Relaxed structures: Fm-3m K2Te(110) on I-42d CuGaSe2(110)

2 cells of K2Te(110) on 2 of CuGaSe2(110), with [001] along [1-10]; the film is strained by −2.7% and −4.0% in the plane and +3.0% along its normal. The learned potential PET-MAD placed the film on the substrate, for up to three pairs of terminations. DFT then relaxed up to 6 Å on each side of the interface, with the rest of the substrate held and the rest of the film rigid, and the same atoms of each slab alone.

The interface (24 Cu, 24 Ga, 28 K, 48 Se and 14 Te atoms), relaxed in r2SCAN+rVV10:
138
Lattice="4.6083 6.4309 0 -8.9742 6.4309 0 0 0 56" pbc="T T F"
Se -3.401 2.473 6.846
Se -5.584 8.904 6.846
Se -7.938 5.701 7.188
Se -1.146 5.7 7.188
Cu -1.494 3.41 7.791
Ga -5.898 6.819 7.766
Ga 0.893 6.819 7.766
Cu -3.676 9.841 7.791
Cu -6.474 9.459 8.988
Cu 0.317 9.459 8.988
Se 0.098 2.423 9.2
Se -4.485 5.522 9.196
Se 2.306 5.522 9.196
Ga -2.25 6.434 9.185
Ga 4.541 6.435 9.185
Se -2.085 8.853 9.2
Cu -5.586 6.423 11.141
Cu 1.205 6.423 11.141
Se -5.537 8.832 11.132
Se 1.254 8.832 11.132
Ga -1.067 3.226 11.156
Se -7.863 5.647 11.176
Se -1.071 5.647 11.176
Ga -3.25 9.657 11.156
Cu 0 0 13.134
Se 0.021 2.399 13.15
Ga -4.487 3.215 13.134
Ga 2.304 3.215 13.134
Se -4.448 5.639 13.119
Se 2.343 5.639 13.119
Cu -2.183 6.431 13.134
Se -2.161 8.83 13.15
Se -3.356 2.424 15.128
Cu -1.091 3.215 15.112
Se -1.07 5.615 15.097
Ga -5.579 6.431 15.112
Ga 1.213 6.431 15.112
Se -5.539 8.855 15.128
Cu -3.274 9.646 15.112
Se -3.253 12.045 15.097
Ga 0 0 17.09
Se 0.039 2.424 17.075
Cu -4.487 3.215 17.09
Cu 2.304 3.215 17.09
Se -4.466 5.615 17.106
Se 2.326 5.615 17.106
Ga -2.183 6.431 17.09
Se -2.144 8.855 17.075
Ga -1.091 3.215 19.068
Se -7.843 5.639 19.084
Se -1.052 5.639 19.084
Cu -5.579 6.431 19.068
Cu 1.213 6.431 19.068
Se -5.557 8.83 19.053
Se 1.234 8.83 19.053
Ga -3.274 9.646 19.068
Cu 0 0 21.046
Ga -4.487 3.215 21.046
Ga 2.304 3.215 21.046
Se -4.448 5.639 21.031
Se 2.343 5.639 21.031
Cu -2.183 6.431 21.046
Se 0.021 2.399 21.061
Se -2.161 8.83 21.061
Se -3.356 2.424 23.039
Cu -1.091 3.215 23.024
Se -1.07 5.615 23.009
Ga -5.579 6.431 23.024
Ga 1.213 6.431 23.024
Se -5.539 8.855 23.039
Cu -3.274 9.646 23.024
Se -3.253 12.045 23.009
Se 0.061 2.42 24.938
Cu 2.312 3.247 25.02
Se -4.439 5.572 24.973
Se 2.319 5.643 25.048
Ga -2.17 6.449 24.991
Ga 4.598 6.426 24.979
Se -2.18 8.864 25.005
Cu 0.101 9.593 25.037
Ga -1.173 3.226 26.85
Cu -5.579 6.505 26.818
Se -0.93 5.643 26.931
Se -7.818 5.629 26.951
Se 1.188 8.807 27.047
Se -5.596 8.867 27.028
Ga -3.28 9.623 27.045
Cu 1.441 6.383 27.191
Cu 4.048 6.473 28.3
Cu -2.506 6.639 28.329
Se -0.203 2.348 28.828
Se -4.623 5.871 28.866
Ga -4.3 3.543 29.025
Se -2.015 8.883 29.011
Ga 2.134 2.979 29.081
Se 2.231 5.401 29.241
K -2.174 11.25 31.159
K -0.054 4.714 31.266
Te -3.38 3.679 31.549
K 3.104 7.372 31.515
K -3.64 7.46 31.45
Te -6.902 8.253 31.517
K -1.973 5.906 34.486
Te 1.497 6.02 34.482
Te -2.962 9.27 34.467
K -3.975 12.557 34.505
K 0.358 9.162 34.589
K -6.307 9.334 34.582
Te -3.035 4.428 37.431
K 0.394 4.468 37.43
Te -7.522 7.643 37.431
K 2.633 7.597 37.43
K -4.093 7.684 37.43
K -1.854 10.813 37.43
K -1.915 5.989 40.39
Te 1.513 6.035 40.392
K -6.402 9.205 40.39
Te -2.974 9.251 40.392
K 0.454 9.291 40.391
K -4.033 12.507 40.391
Te -3.035 4.428 43.353
K 0.394 4.468 43.352
Te -7.522 7.643 43.353
K 2.633 7.597 43.351
K -4.093 7.684 43.352
K -1.854 10.813 43.351
K -1.919 5.984 46.266
K -6.406 9.2 46.266
K 0.458 9.298 46.263
K -4.029 12.513 46.263
Te 1.509 6.036 46.353
Te -2.978 9.252 46.353
Te -3.036 4.421 49.124
Te -7.523 7.636 49.124
K 0.319 4.361 49.197
K -4.168 7.576 49.197
K 2.706 7.698 49.2
K -1.781 10.913 49.2

The strained slab of Fm-3m K2Te(110) alone (28 K and 14 Te atoms), relaxed in r2SCAN+rVV10:
42
Lattice="4.6083 6.4309 0 -8.9742 6.4309 0 0 0 30.72" pbc="T T F"
Te -3.035 4.422 6.629
K 0.318 4.358 6.553
Te -7.521 7.636 6.622
K -4.171 7.574 6.576
K 2.709 7.698 6.564
K -1.777 10.911 6.551
Te 1.505 6.031 9.411
Te -2.978 9.257 9.411
K -1.918 5.995 9.485
K -6.405 9.205 9.49
K 0.453 9.291 9.49
K -4.037 12.512 9.479
Te -3.043 4.428 12.401
K 0.385 4.468 12.4
Te -7.53 7.644 12.401
K 2.624 7.598 12.399
K -4.102 7.684 12.4
K -1.863 10.813 12.399
K -1.923 5.99 15.36
Te 1.505 6.036 15.361
K -6.41 9.205 15.36
Te -2.982 9.251 15.361
K 0.446 9.292 15.36
K -4.041 12.507 15.36
Te -3.043 4.428 18.322
K 0.385 4.468 18.321
Te -7.53 7.644 18.322
K 2.624 7.598 18.32
K -4.102 7.684 18.321
K -1.863 10.813 18.32
K -1.928 5.985 21.236
K -6.415 9.2 21.236
K 0.45 9.298 21.233
K -4.037 12.514 21.233
Te 1.5 6.036 21.322
Te -2.987 9.252 21.322
Te -3.045 4.421 24.094
Te -7.532 7.636 24.094
K 0.311 4.361 24.166
K -4.176 7.577 24.166
K 2.697 7.698 24.169
K -1.79 10.913 24.169
